Relaxed crystal structures

Ca6N3IF2 (P-3m1), relaxed in r2SCANh:
{"group": "P-3m1", "cell": {"a": 3.629, "c": 18.564}, "sites": [["Ca", "2c", 0, 0, 0.2346], ["Ca", "2d", "1/3", "2/3", 0.0658], ["Ca", "2d", "1/3", "2/3", 0.6338], ["N", "1a", 0, 0, 0], ["N", "2d", "1/3", "2/3", 0.3003], ["I", "1b", 0, 0, 0.5], ["F", "2d", "1/3", "2/3", 0.8498]]}

CaSiN2 (I-42d), relaxed in r2SCANh:
{"group": "I-42d", "cell": {"a": 5.222, "c": 6.994}, "sites": [["Si", "4a", 0, 0, 0], ["Ca", "4b", 0, 0, 0.5], ["N", "8d", 0.1461, 0.25, 0.125]]}

Ca2BN2Cl (R-3m), relaxed in r2SCANh:
{"group": "R-3m", "cell": {"a": 3.815, "c": 25.024}, "sites": [["B", "3a", 0, 0, 0], ["N", "6c", 0, 0, 0.0534], ["Ca", "6c", 0, 0, 0.2477], ["Cl", "3b", 0, 0, 0.5]]}

Ca3NF3 (Pm-3m), relaxed in r2SCANh:
{"group": "Pm-3m", "cell": {"a": 4.776}, "sites": [["N", "1a", 0, 0, 0], ["Ca", "3d", 0.5, 0, 0], ["F", "3c", 0, 0.5, 0.5]]}

CaBeNF (I212121), relaxed in r2SCANh:
{"group": "I2_12_12_1", "cell": {"a": 5.283, "b": 4.961, "c": 7.107}, "sites": [["Be", "4c", 0, 0.25, 0.1724], ["Ca", "4c", 0, 0.25, 0.5946], ["N", "4a", 0.8373, 0, 0.25], ["F", "4b", 0.25, 0.0869, 0]]}

CaSiN2 (P3121), relaxed in r2SCAN:
{"group": "P3_121", "cell": {"a": 5.304, "c": 6.004}, "sites": [["Si", "3a", 0.4445, 0, "1/3"], ["Ca", "3b", 0.3499, 0, "5/6"], ["N", "6c", 0.4252, 0.2784, 0.2038]]}

CaSiN2 (P3121), relaxed in r2SCANh:
{"group": "P3_121", "cell": {"a": 5.295, "c": 5.994}, "sites": [["Si", "3a", 0.4447, 0, "1/3"], ["Ca", "3b", 0.3496, 0, "5/6"], ["N", "6c", 0.4253, 0.2782, 0.2038]]}

Ca2GeSiN4 (I-4), relaxed in r2SCANh:
{"group": "I-4", "cell": {"a": 5.316, "c": 7.058}, "sites": [["Si", "2a", 0, 0, 0], ["Ge", "2c", 0, 0.5, 0.25], ["Ca", "2b", 0, 0, 0.5], ["Ca", "2d", 0, 0.5, 0.75], ["N", "8g", 0.1586, 0.2404, 0.1206]]}

Ca2GeSiN4 (Cm), relaxed in r2SCANh:
{"group": "Cm", "cell": {"a": 12.123, "b": 3.096, "c": 5.319, "beta": 89.9}, "sites": [["Si", "2a", 0.0685, 0, 0], ["Ge", "2a", 0.9183, 0, 0.4991], ["N", "2a", 0.0425, 0, 0.316], ["N", "2a", 0.949, 0, 0.8341], ["N", "2a", 0.6508, 0, 0.9448], ["N", "2a", 0.3264, 0, 0.4442], ["Ca", "2a", 0.6653, 0, 0.4702], ["Ca", "2a", 0.3193, 0, 0.9697]]}

Ca2GeSiN4 (Cm), relaxed in r2SCANh:
{"group": "Im", "cell": {"a": 5.211, "b": 5.442, "c": 7.377, "beta": 90.24}, "sites": [["Si", "2a", 0, 0, 0], ["Ge", "2a", 0.5035, 0, 0.2424], ["N", "2a", 0.3323, 0, 0.022], ["N", "2a", 0.8551, 0, 0.2132], ["N", "4b", 0.8817, 0.246, 0.8794], ["Ca", "2a", 0.0384, 0, 0.4912], ["Ca", "2a", 0.5386, 0, 0.7494]]}
